Relaxed structures from a DFT study of interstitial H in amorphous InGaZnO4 of low density (5.53 g/cm³)

They can include metastable forms and reference structures, such as a clean host or a free molecule. Learned potentials proposed many of the starting structures, and made any amorphous part.

A periodic cell (Ga24HIn24O96Zn24, charge -1), relaxed in r2SCAN:
169
Lattice="13.157 0 0 0 13.157 0 0 0 13.157" pbc="T T T"
O 0.277 9.626 0.036
O 7.995 12.278 0.013
O 10.46 9.897 0.187
Zn 3.572 12.948 0.286
Zn 0.369 13.114 0.346
O 8.741 4.885 0.42
In 4.865 8.464 0.404
O 3.361 1.673 0.638
Zn 4.969 2.892 0.595
O 2.557 4.801 0.592
Ga 9.488 0.015 0.711
O 6.434 1.682 0.702
O 10.826 6.92 0.816
In 2.238 10.241 0.766
In 7.917 3.075 0.947
Zn 9.483 8.348 1.01
In 6.256 11.526 0.967
In 6.913 6.198 1.136
Ga 12.036 10.239 1.129
O 3.163 8.522 1.518
O 4.057 11.507 1.481
O 12.436 11.992 1.524
In 10.578 4.862 1.56
O 0.709 6.409 1.611
O 5.928 4.367 1.666
Ga 0.077 2.487 1.774
O 11.537 2.981 1.982
O 5.861 7.819 2.194
O 0.987 0.936 2.293
Ga 1.973 5.311 2.33
Zn 12.271 7.228 2.285
O 9.785 0.337 2.425
Zn 2.683 1.964 2.461
O 11.912 9.13 2.637
O 1.439 10.678 2.64
O 1.38 3.537 2.717
O 8.922 3.556 2.798
O 8.135 6.373 2.753
O 9.085 8.973 2.837
O 6.726 10.999 2.837
Zn 10.236 2.112 3.09
O 4.29 2.787 3.216
Ga 4.935 4.525 3.241
O 3.575 5.784 3.157
O 11.507 5.637 3.3
In 0.343 12.35 3.346
In 4.021 8.004 3.361
Zn 3.71 11.847 3.382
In 7.433 8.149 3.744
Ga 10.541 9.401 3.88
O 5.016 0.045 4.017
O 2.022 7.961 4.163
Ga 1.815 9.804 4.218
Ga 6.593 12.166 4.192
Zn 9.938 12.702 4.187
In 8.201 5.034 4.273
O 3.67 10.072 4.293
O 2.203 12.619 4.414
Ga 4.667 1.717 4.699
O 5.958 4.978 4.724
Ga 12.303 4.868 4.762
O 10.134 10.93 4.796
O 12.118 13.018 4.767
O 8.022 13.132 4.791
Zn 1.511 3.299 4.856
O 1.042 5.241 4.879
O 5.597 8.213 4.874
O 10.231 1.616 4.956
O 12.736 3.031 5.159
O 0.504 10.432 5.276
O 2.906 2.058 5.406
O 8.244 6.912 5.389
O 11.024 8.525 5.453
Ga 1.82 6.801 5.565
In 8.283 1.8 5.69
Zn 4.967 9.921 5.737
O 6.376 11.154 5.703
Ga 11.918 1.464 5.815
O 6.044 2.185 5.766
Zn 5.39 6.571 5.794
O 8.327 3.847 5.942
Ga 2.235 0.4 5.953
O 11.504 5.662 6.191
O 3.484 6.496 6.311
Zn 12.725 9.077 6.309
Zn 12.877 11.931 6.277
In 9.962 7.081 6.561
Zn 10.168 10.339 6.643
O 0.646 7.577 6.738
O 0.577 0.485 6.768
In 6.426 3.948 6.817
Zn 7.26 12.288 6.929
O 11.965 10.684 7.425
O 8.225 0.87 7.564
O 11.249 1.33 7.603
O 5.882 5.86 7.613
O 4.409 10.25 7.615
O 3.081 13.117 7.56
In 12.912 5.955 7.764
O 8.744 11.309 7.754
O 9.623 8.784 7.911
O 6.872 8.533 8.015
O 8.874 5.869 8.103
In 3.57 6.055 8.329
Ga 4.345 11.988 8.277
O 5.961 12.836 8.341
Zn 9.742 13.104 8.317
Ga 7.306 6.747 8.463
O 6.619 3.017 8.635
O 11.66 4.322 8.586
O 1.56 5.583 8.575
Ga 8.221 9.784 8.629
O 0.723 2.575 8.694
O 11.36 6.965 8.725
Ga 12.04 2.551 8.751
Ga 5.231 9.097 8.769
In 1.496 0.688 8.868
Ga 6.932 1.188 8.979
Ga 10.349 5.449 9.153
Zn 12.219 11.364 9.213
O 3.82 4.279 9.32
O 4.015 7.85 9.406
Zn 1.829 3.94 9.542
Zn 10.644 8.492 9.645
O 0.644 12.231 9.751
O 10.612 12.374 9.862
O 3.729 11.761 10.047
O 6.151 9.91 10.12
O 8.224 0.742 10.319
In 5.463 3.547 10.344
O 7.24 6.891 10.298
O 8.888 9.721 10.416
O 5.699 1.448 10.544
O 11.557 2.257 10.526
O 1.472 9.343 10.525
O 11.791 9.852 10.533
O 2.575 1.391 10.617
Zn 4.164 0.374 10.781
Zn 1.915 11.309 10.828
O 10.096 5.295 10.95
Ga 2.914 8.266 10.877
In 10.139 0.965 11.129
H 10.33 7.736 11.313
O 1.058 4.095 11.368
In 7.359 8.707 11.445
Zn 5 10.831 11.387
Ga 13.11 8.969 11.498
In 10.221 10.959 11.547
In 8.155 5.519 11.619
O 12.824 7.164 11.635
O 6.979 3.883 11.704
O 2.653 6.652 11.718
Zn 12.414 3.303 11.854
In 7.044 0.756 12.083
O 4.191 3.732 12.089
Ga 11.132 6.485 12.133
O 3.652 9.492 12.084
In 2.258 2.64 12.267
O 5.244 12.555 12.357
Ga 3.844 5.493 12.581
O 10.753 12.713 12.576
In 0.859 5.809 12.705
O 1.902 12.063 12.741
O 5.315 6.535 12.841
O 9.091 1.665 12.948
O 11.982 4.861 12.905
O 8.082 7.458 12.949
O 6.276 9.821 12.879
O 0.313 1.981 13.105

A periodic cell (Ga24HIn24O96Zn24, charge -1), relaxed in HSE06:
169
Lattice="13.157 0 0 0 13.157 0 0 0 13.157" pbc="T T T"
O 0.283 9.642 0.044
O 7.953 12.299 0.04
O 10.466 9.901 0.186
Zn 3.576 12.959 0.29
O 8.754 4.876 0.412
In 4.853 8.467 0.413
Zn 0.392 13.123 0.352
O 3.369 1.694 0.621
Zn 4.979 2.925 0.557
O 2.562 4.812 0.576
Ga 9.463 0.013 0.703
O 6.445 1.724 0.673
O 10.82 6.904 0.81
In 2.232 10.259 0.794
In 7.938 3.077 0.937
Zn 9.49 8.346 1.008
In 6.237 11.516 0.972
In 6.892 6.199 1.122
Ga 12.038 10.248 1.133
O 3.173 8.559 1.537
O 4.044 11.521 1.49
O 12.456 11.997 1.52
In 10.589 4.855 1.551
O 0.718 6.411 1.589
O 5.91 4.385 1.656
Ga 0.085 2.5 1.769
O 11.546 2.986 1.977
O 5.851 7.812 2.195
O 0.998 0.954 2.286
Ga 1.985 5.319 2.302
Zn 12.274 7.221 2.268
O 9.816 0.331 2.401
Zn 2.694 2.004 2.435
O 11.889 9.125 2.627
O 1.378 3.557 2.711
O 8.097 6.338 2.743
O 1.422 10.68 2.662
O 8.92 3.549 2.787
O 6.702 11.047 2.842
O 9.07 8.944 2.85
Zn 10.236 2.106 3.078
O 3.569 5.798 3.149
O 4.275 2.819 3.243
Ga 4.931 4.544 3.233
O 11.519 5.625 3.288
In 0.357 12.378 3.336
In 4.025 8.018 3.366
Zn 3.717 11.857 3.399
In 7.43 8.097 3.736
Ga 10.528 9.399 3.876
O 4.998 0.084 4.013
O 2.047 7.97 4.189
Ga 1.828 9.814 4.233
Ga 6.571 12.213 4.191
Zn 9.903 12.698 4.162
In 8.182 5.008 4.259
O 3.68 10.075 4.296
O 2.195 12.616 4.425
O 8.01 0.016 4.742
Ga 4.657 1.745 4.714
O 5.958 4.98 4.713
Ga 12.301 4.871 4.763
O 10.142 10.935 4.777
O 12.152 13.029 4.766
O 10.222 1.602 4.949
Zn 1.502 3.308 4.869
O 1.03 5.242 4.921
O 5.607 8.202 4.873
O 12.723 3.034 5.159
O 0.543 10.411 5.324
O 2.895 2.057 5.418
O 8.269 6.885 5.361
O 11.009 8.545 5.465
Ga 1.823 6.803 5.578
In 8.282 1.789 5.702
Zn 4.988 9.921 5.734
O 6.332 11.223 5.707
Ga 11.904 1.464 5.801
O 6.034 2.2 5.78
Zn 5.381 6.556 5.797
O 8.316 3.829 5.924
Ga 2.24 0.397 5.962
O 11.5 5.675 6.185
O 3.483 6.492 6.329
Zn 12.731 9.074 6.33
Zn 12.902 11.927 6.268
In 9.958 7.074 6.544
Zn 10.188 10.328 6.626
O 0.643 7.563 6.748
O 0.597 0.47 6.791
In 6.44 3.943 6.826
Zn 7.243 12.269 6.973
O 11.964 10.699 7.427
O 8.217 0.848 7.564
O 11.25 1.321 7.59
O 5.913 5.85 7.607
O 4.435 10.239 7.624
O 3.093 13.111 7.565
O 8.749 11.278 7.738
In 12.908 5.941 7.753
O 9.655 8.755 7.925
O 6.891 8.535 8.042
O 8.893 5.882 8.1
In 3.547 6.054 8.334
Ga 4.345 11.974 8.28
Zn 9.755 13.088 8.298
O 5.955 12.83 8.382
O 1.554 5.545 8.539
Ga 7.32 6.741 8.472
O 6.623 3.007 8.634
O 11.647 4.3 8.557
Ga 8.264 9.757 8.63
O 0.707 2.542 8.726
Ga 12.028 2.535 8.752
O 11.399 6.935 8.758
Ga 5.237 9.083 8.782
In 1.504 0.672 8.865
Ga 6.936 1.186 8.991
Ga 10.361 5.438 9.148
Zn 12.222 11.364 9.219
O 3.832 4.287 9.306
O 4 7.843 9.395
Zn 1.83 3.921 9.526
Zn 10.678 8.464 9.652
O 0.645 12.236 9.76
O 10.603 12.367 9.862
O 3.726 11.759 10.045
O 6.112 9.872 10.161
O 8.216 0.745 10.334
In 5.468 3.555 10.33
O 7.262 6.9 10.3
O 8.867 9.731 10.428
O 11.521 2.258 10.524
O 1.472 9.341 10.535
O 11.797 9.845 10.542
O 2.583 1.384 10.61
O 5.706 1.467 10.556
Zn 4.18 0.375 10.757
Zn 1.915 11.31 10.832
O 10.096 5.308 10.942
Ga 2.915 8.268 10.877
In 10.126 0.95 11.127
H 10.322 7.74 11.329
O 1.069 4.086 11.364
Zn 4.979 10.826 11.403
In 7.348 8.707 11.453
Ga 13.118 8.972 11.515
In 10.229 10.938 11.538
In 8.171 5.536 11.621
O 6.954 3.948 11.682
O 2.643 6.65 11.7
O 12.827 7.172 11.66
Zn 12.425 3.287 11.845
In 7.032 0.749 12.088
O 4.18 3.747 12.062
Ga 11.141 6.475 12.133
O 3.644 9.477 12.095
In 2.268 2.634 12.246
O 5.236 12.556 12.358
Ga 3.837 5.501 12.558
O 10.705 12.69 12.56
In 0.86 5.799 12.692
O 5.292 6.553 12.847
O 1.911 12.06 12.752
O 9.09 1.662 12.943
O 11.991 4.856 12.893
O 8.067 7.451 12.947
O 6.27 9.809 12.903
O 0.33 1.989 13.105

A periodic cell (Ga24HIn24O96Zn24, charge -1), relaxed in r2SCAN:
169
Lattice="13.157 0 0 0 13.157 0 0 0 13.157" pbc="T T T"
O 10.495 9.783 0.066
O 7.936 12.268 0.139
Zn 3.581 12.928 0.306
O 8.824 4.874 0.364
In 4.851 8.448 0.4
Zn 0.41 13.089 0.371
Zn 4.964 2.87 0.645
O 2.564 4.774 0.582
O 3.358 1.654 0.661
O 6.44 1.683 0.707
Ga 9.485 13.138 0.706
In 7.927 3.08 0.825
In 2.231 10.205 0.767
O 10.817 6.892 0.858
Zn 9.452 8.331 0.953
Ga 12.03 10.207 1.043
In 6.908 6.19 1.137
In 6.242 11.443 1.067
O 4.059 11.494 1.513
O 12.448 11.941 1.487
O 0.719 6.384 1.574
O 3.179 8.505 1.555
O 5.923 4.367 1.668
In 10.513 4.836 1.679
Ga 0.064 2.462 1.795
O 11.553 3.001 2.063
O 5.865 7.776 2.197
O 0.963 0.902 2.315
Ga 1.973 5.284 2.318
Zn 12.311 7.201 2.292
O 9.998 0.315 2.361
Zn 2.669 1.925 2.481
O 11.944 9.096 2.552
O 1.453 10.663 2.646
O 1.386 3.511 2.708
O 8.916 3.546 2.746
O 8.189 6.345 2.71
O 9.077 8.96 2.763
O 6.642 10.881 2.959
Zn 10.204 2.09 3.094
O 4.277 2.767 3.228
Ga 4.918 4.511 3.241
O 3.56 5.769 3.152
O 11.527 5.656 3.328
In 4.04 8 3.387
Zn 3.693 11.829 3.41
In 0.296 12.3 3.351
In 7.43 8.154 3.7
Ga 10.565 9.347 3.764
O 4.993 0.008 4.06
Zn 9.94 12.705 4.13
In 8.137 4.992 4.239
O 2.026 7.955 4.151
Ga 1.84 9.803 4.229
Ga 6.601 12.159 4.242
O 3.685 10.066 4.346
O 2.154 12.569 4.443
O 8.031 0.083 4.495
O 10.237 10.913 4.614
Ga 4.644 1.687 4.715
O 5.956 4.971 4.699
Zn 1.519 3.279 4.843
Ga 12.31 4.832 4.765
O 12.122 12.977 4.828
O 1.047 5.213 4.851
O 5.62 8.224 4.875
O 10.227 1.592 4.968
O 12.75 3.006 5.167
O 0.473 10.4 5.249
O 8.207 6.88 5.332
O 11.046 8.455 5.332
O 2.872 2.013 5.406
Ga 1.871 6.756 5.525
In 8.245 1.74 5.675
Ga 11.914 1.454 5.825
O 6.012 2.163 5.785
Zn 5.465 6.581 5.81
Zn 5.044 9.948 5.757
O 6.451 11.207 5.79
O 8.309 3.803 5.906
Ga 2.185 0.364 5.973
O 11.483 5.583 6.205
Zn 12.742 8.966 6.181
O 3.525 6.435 6.259
Zn 12.882 11.849 6.314
Zn 10.209 10.398 6.439
In 9.932 7.061 6.461
O 0.687 7.527 6.688
O 0.525 0.435 6.821
In 6.433 3.899 6.835
Zn 7.259 12.2 7.183
O 11.999 10.497 7.499
O 8.171 0.891 7.579
O 11.223 1.462 7.614
O 5.883 5.785 7.596
O 4.402 10.262 7.618
O 9.089 11.492 7.553
O 3.021 13.104 7.581
In 12.937 5.933 7.718
O 9.509 8.893 7.67
O 6.785 8.434 7.974
O 8.908 5.958 8.108
Zn 9.846 0.038 8.183
In 3.58 6.004 8.285
Ga 4.302 11.984 8.293
O 5.841 12.967 8.349
O 1.57 5.513 8.518
Ga 7.274 6.733 8.464
O 11.431 7.161 8.524
Ga 8.212 9.967 8.5
H 6.939 10.864 8.641
O 0.654 2.607 8.722
O 6.657 3.051 8.693
Ga 5.2 9.037 8.732
Ga 11.975 2.676 8.799
O 11.659 4.489 8.806
In 1.468 0.728 8.884
Zn 11.033 8.983 8.884
Ga 6.916 1.216 9.019
Ga 10.397 5.757 9.172
Zn 12.235 11.488 9.209
O 3.888 7.818 9.309
O 3.828 4.274 9.364
Zn 1.848 3.917 9.555
O 0.646 12.277 9.811
O 10.62 12.405 9.811
O 3.692 11.777 10.065
O 7.14 6.813 10.294
O 5.773 9.582 10.348
O 8.824 9.711 10.343
O 8.165 0.664 10.353
In 5.488 3.563 10.385
O 11.448 2.31 10.547
O 1.449 9.316 10.48
O 11.78 9.834 10.45
O 2.57 1.443 10.605
O 5.684 1.474 10.602
Zn 4.15 0.39 10.76
Ga 2.921 8.265 10.842
Zn 1.903 11.284 10.844
O 10.052 5.988 10.955
In 10.097 0.911 11.104
O 1.061 4.077 11.377
In 7.313 8.687 11.389
Ga 13.084 8.954 11.442
In 10.164 10.886 11.447
Zn 4.902 10.824 11.461
In 8.128 5.563 11.627
O 12.74 7.154 11.644
O 7.042 3.867 11.744
O 2.656 6.653 11.724
Zn 12.456 3.209 11.872
In 6.998 0.676 12.119
O 4.223 3.726 12.12
O 3.54 9.479 12.15
In 2.285 2.645 12.293
Ga 11.23 6.326 12.317
O 5.217 12.528 12.372
O 10.666 12.606 12.522
Ga 3.855 5.486 12.583
In 0.896 5.796 12.677
O 5.323 6.526 12.837
O 1.915 12.049 12.753
O 9.105 1.622 12.934
O 12.006 4.756 12.947
O 8.079 7.45 12.908
O 6.295 9.785 12.952
O 0.327 1.954 13.125
O 0.285 9.606 13.13

A periodic cell (Ga24HIn24O96Zn24, charge -1), relaxed in HSE06:
169
Lattice="13.157 0 0 0 13.157 0 0 0 13.157" pbc="T T T"
O 10.495 9.793 0.082
O 7.906 12.289 0.139
O 8.857 4.857 0.348
Zn 3.582 12.938 0.299
In 4.836 8.462 0.405
Zn 0.421 13.094 0.375
O 3.37 1.674 0.64
Zn 4.979 2.901 0.601
O 2.57 4.788 0.569
O 6.457 1.722 0.673
Ga 9.462 13.136 0.694
In 7.953 3.085 0.806
In 2.224 10.223 0.785
O 10.81 6.873 0.853
Zn 9.459 8.327 0.966
In 6.873 6.198 1.123
Ga 12.031 10.216 1.058
In 6.224 11.45 1.052
O 4.046 11.511 1.511
O 12.46 11.948 1.496
O 0.724 6.385 1.558
O 3.185 8.543 1.569
O 5.898 4.387 1.655
In 10.527 4.817 1.673
Ga 0.076 2.47 1.787
O 11.559 2.988 2.05
O 5.855 7.781 2.196
O 9.977 0.302 2.347
O 0.979 0.917 2.309
Ga 1.982 5.292 2.295
Zn 12.306 7.192 2.276
Zn 2.684 1.964 2.452
O 11.914 9.089 2.552
O 1.383 3.529 2.701
O 8.921 3.542 2.73
O 8.144 6.308 2.694
O 1.437 10.664 2.661
O 9.059 8.93 2.791
O 6.624 10.956 2.941
Zn 10.202 2.075 3.078
O 3.552 5.782 3.148
Ga 4.912 4.528 3.233
O 4.262 2.797 3.257
O 11.534 5.636 3.317
In 0.315 12.328 3.346
In 4.043 8.014 3.388
Zn 3.702 11.837 3.418
In 7.428 8.085 3.702
Ga 10.548 9.351 3.774
O 4.968 0.05 4.062
Zn 9.886 12.693 4.11
In 8.125 4.964 4.222
O 2.053 7.964 4.177
Ga 1.855 9.812 4.238
Ga 6.568 12.205 4.237
O 3.698 10.069 4.34
O 8.002 0.114 4.486
O 2.151 12.558 4.457
O 10.241 10.921 4.618
Ga 4.628 1.718 4.736
O 5.96 4.975 4.681
Ga 12.306 4.838 4.771
O 12.162 12.986 4.832
Zn 1.504 3.282 4.855
O 1.035 5.212 4.886
O 5.628 8.205 4.87
O 10.213 1.564 4.955
O 12.728 3.009 5.167
O 8.242 6.844 5.304
O 0.507 10.378 5.287
O 2.855 2.011 5.418
O 11.029 8.474 5.352
Ga 1.875 6.753 5.534
In 8.243 1.733 5.687
Ga 11.892 1.452 5.807
O 6 2.181 5.801
Zn 5.446 6.559 5.813
Zn 5.06 9.941 5.753
O 6.411 11.258 5.782
O 8.3 3.787 5.887
Ga 2.194 0.355 5.982
O 11.483 5.607 6.201
Zn 12.749 8.956 6.184
O 3.521 6.424 6.281
Zn 12.911 11.84 6.311
Zn 10.214 10.388 6.447
In 9.928 7.061 6.46
O 0.687 7.513 6.694
In 6.451 3.896 6.847
O 0.554 0.406 6.851
Zn 7.252 12.181 7.2
O 11.999 10.496 7.516
O 8.17 0.882 7.578
O 11.229 1.452 7.599
O 5.908 5.771 7.593
O 4.417 10.249 7.622
O 9.083 11.475 7.561
O 3.047 13.105 7.585
In 12.934 5.927 7.714
O 9.52 8.877 7.694
O 6.784 8.418 7.98
O 8.924 5.968 8.107
Zn 9.842 0.026 8.185
In 3.559 6.007 8.297
Ga 4.313 11.97 8.29
O 5.851 12.952 8.387
O 1.563 5.488 8.494
Ga 7.284 6.727 8.47
Ga 8.23 9.957 8.522
O 11.461 7.145 8.557
H 6.931 10.83 8.641
O 0.648 2.577 8.744
O 6.662 3.045 8.695
Ga 5.207 9.025 8.738
Ga 11.973 2.66 8.794
O 11.65 4.47 8.775
In 1.482 0.712 8.88
Zn 11.089 8.981 8.857
Ga 6.923 1.215 9.024
Ga 10.409 5.746 9.169
Zn 12.238 11.492 9.231
O 3.879 7.815 9.308
O 3.841 4.284 9.353
Zn 1.849 3.903 9.54
O 0.655 12.281 9.815
O 10.617 12.406 9.819
O 3.698 11.77 10.06
O 7.177 6.825 10.297
O 8.168 0.684 10.364
In 5.494 3.571 10.374
O 5.765 9.559 10.36
O 8.799 9.734 10.376
O 11.436 2.304 10.543
O 1.442 9.314 10.493
O 11.779 9.829 10.465
O 2.582 1.435 10.596
O 5.693 1.491 10.606
Zn 4.17 0.389 10.729
Ga 2.915 8.268 10.843
Zn 1.907 11.283 10.844
O 10.068 5.959 10.954
In 10.096 0.906 11.106
O 1.077 4.071 11.375
In 7.304 8.686 11.4
Ga 13.084 8.956 11.462
Zn 4.894 10.817 11.459
In 10.171 10.871 11.452
In 8.148 5.577 11.634
O 7.019 3.925 11.735
O 2.643 6.653 11.71
O 12.742 7.16 11.673
Zn 12.47 3.197 11.861
In 6.992 0.677 12.113
O 4.212 3.745 12.092
O 3.53 9.473 12.155
In 2.296 2.638 12.269
Ga 11.237 6.309 12.318
O 5.214 12.532 12.364
O 10.633 12.593 12.514
Ga 3.846 5.497 12.562
In 0.899 5.788 12.668
O 5.295 6.551 12.84
O 1.918 12.047 12.76
O 9.114 1.623 12.929
O 12.028 4.75 12.939
O 8.063 7.445 12.916
O 6.281 9.784 12.958
O 0.346 1.958 13.124
O 0.283 9.622 13.142

A periodic cell (Ga24HIn24O96Zn24, charge -1), relaxed in r2SCAN:
169
Lattice="13.157 0 0 0 13.157 0 0 0 13.157" pbc="T T T"
O 8.088 7.735 0.003
O 0.316 9.684 0.061
O 8.75 4.75 0.238
O 10.524 9.921 0.216
Zn 3.566 12.962 0.229
Zn 0.341 13.109 0.298
In 4.984 8.506 0.358
Zn 5.026 2.852 0.533
Ga 9.504 0.081 0.642
O 3.39 1.69 0.578
O 2.577 4.888 0.599
O 6.445 1.553 0.775
In 2.295 10.273 0.752
In 6.301 11.697 0.793
In 7.074 6.149 0.895
O 10.778 6.976 0.916
In 7.876 3.011 1.07
Zn 9.478 8.49 1.131
Ga 12.089 10.26 1.187
O 3.232 8.527 1.421
O 4.056 11.538 1.433
O 12.438 12.031 1.541
O 5.987 4.365 1.563
In 10.497 4.875 1.577
O 0.642 6.38 1.62
Ga 0.104 2.483 1.755
O 11.567 3.009 1.93
O 5.888 7.725 2.121
O 1.038 0.943 2.258
O 9.729 0.364 2.38
Zn 2.732 1.98 2.404
Ga 1.952 5.336 2.363
Zn 12.237 7.235 2.359
O 1.424 3.527 2.65
O 8.187 6.273 2.643
O 1.433 10.677 2.623
O 6.862 11.182 2.616
O 11.897 9.151 2.688
O 8.971 3.544 2.794
O 9.069 9.002 2.956
Zn 10.327 2.097 3.056
Ga 4.984 4.556 3.143
O 3.599 5.792 3.123
O 4.334 2.814 3.159
O 11.447 5.634 3.316
In 4.034 7.999 3.279
Zn 3.725 11.864 3.345
In 0.38 12.384 3.332
In 7.435 8.011 3.691
O 5.027 0.063 3.957
Ga 10.54 9.422 3.967
O 2.036 7.979 4.106
Ga 6.627 12.207 4.054
Ga 1.829 9.824 4.212
O 3.693 10.072 4.22
Zn 9.955 12.717 4.164
In 8.249 5.027 4.258
O 2.22 12.599 4.426
Ga 4.682 1.732 4.645
O 5.987 4.982 4.65
Ga 12.306 4.859 4.741
O 1.057 5.271 4.685
O 12.141 13.053 4.734
Zn 1.536 3.305 4.759
O 5.588 8.162 4.809
O 8.027 13.143 4.782
O 10.269 1.616 4.91
O 10.186 10.974 4.872
O 12.78 3.032 5.055
O 2.913 2.06 5.344
O 8.3 6.863 5.349
O 0.54 10.421 5.32
Ga 1.785 6.806 5.488
O 11.026 8.493 5.489
O 6.422 11.101 5.506
In 8.346 1.815 5.671
O 6.059 2.182 5.718
Zn 5.303 6.528 5.726
Zn 5.001 9.9 5.656
Ga 11.955 1.519 5.828
Ga 2.208 0.424 5.94
O 8.335 3.853 5.939
O 11.511 5.531 6.226
Zn 12.813 11.93 6.234
O 3.423 6.451 6.271
Zn 12.708 9.082 6.331
In 9.968 7.065 6.622
O 0.533 0.522 6.743
O 0.618 7.541 6.676
Zn 10.073 10.359 6.717
In 6.412 3.942 6.754
Zn 7.206 12.288 6.759
O 11.921 10.697 7.426
O 8.182 0.873 7.508
O 4.402 10.273 7.525
O 3.005 0.001 7.571
O 11.248 1.625 7.554
O 5.794 5.816 7.56
In 12.858 5.994 7.809
O 8.564 11.314 7.793
O 6.759 8.469 7.91
O 9.449 8.855 7.893
O 8.801 5.966 8.193
Ga 4.292 12.008 8.199
O 5.905 12.855 8.155
In 3.516 6.088 8.3
Ga 7.184 6.732 8.405
O 11.258 7.101 8.486
Zn 9.397 12.97 8.531
O 6.571 3.048 8.599
O 0.687 2.707 8.675
O 1.514 5.707 8.666
Ga 5.193 9.121 8.703
Ga 8.03 9.799 8.688
In 1.38 0.776 8.839
Ga 11.982 2.767 8.758
Ga 6.85 1.194 8.85
O 11.66 4.565 8.986
Zn 12.199 11.359 9.21
O 3.773 4.34 9.352
Ga 10.226 5.686 9.41
O 4.005 7.882 9.388
Zn 1.779 4.034 9.572
Zn 10.572 8.552 9.576
O 0.616 12.267 9.729
O 6.314 9.934 9.949
O 10.578 12.343 9.872
O 3.753 11.701 9.985
O 8.247 0.802 10.194
In 5.376 3.455 10.305
O 6.951 6.894 10.31
O 5.622 1.359 10.373
O 8.946 9.712 10.43
O 11.616 2.244 10.523
O 1.464 9.377 10.529
O 2.54 1.419 10.582
O 11.752 9.847 10.557
Zn 4.084 0.329 10.734
H 6.152 6.601 10.786
Zn 1.915 11.342 10.778
O 10.062 6.913 10.871
Ga 2.913 8.301 10.871
In 10.185 0.957 11.079
In 8.774 4.198 11.26
Zn 5.093 10.832 11.283
O 1.041 4.145 11.42
In 7.502 8.691 11.49
Ga 13.111 9.049 11.526
In 10.209 10.992 11.604
O 6.945 3.347 11.742
O 2.638 6.683 11.697
O 12.784 7.263 11.758
Zn 12.417 3.316 11.859
In 7.049 0.964 11.971
O 3.73 9.504 12.02
O 4.198 3.768 12.079
In 2.257 2.66 12.246
Ga 11.131 6.583 12.303
O 5.24 12.611 12.266
Ga 3.847 5.541 12.569
O 10.839 12.775 12.57
In 0.867 5.865 12.714
O 5.374 6.561 12.659
O 6.293 9.928 12.738
O 1.898 12.085 12.692
O 11.809 4.887 12.814
O 9.127 1.762 12.881
O 8.079 12.364 12.942
O 0.32 1.993 13.081
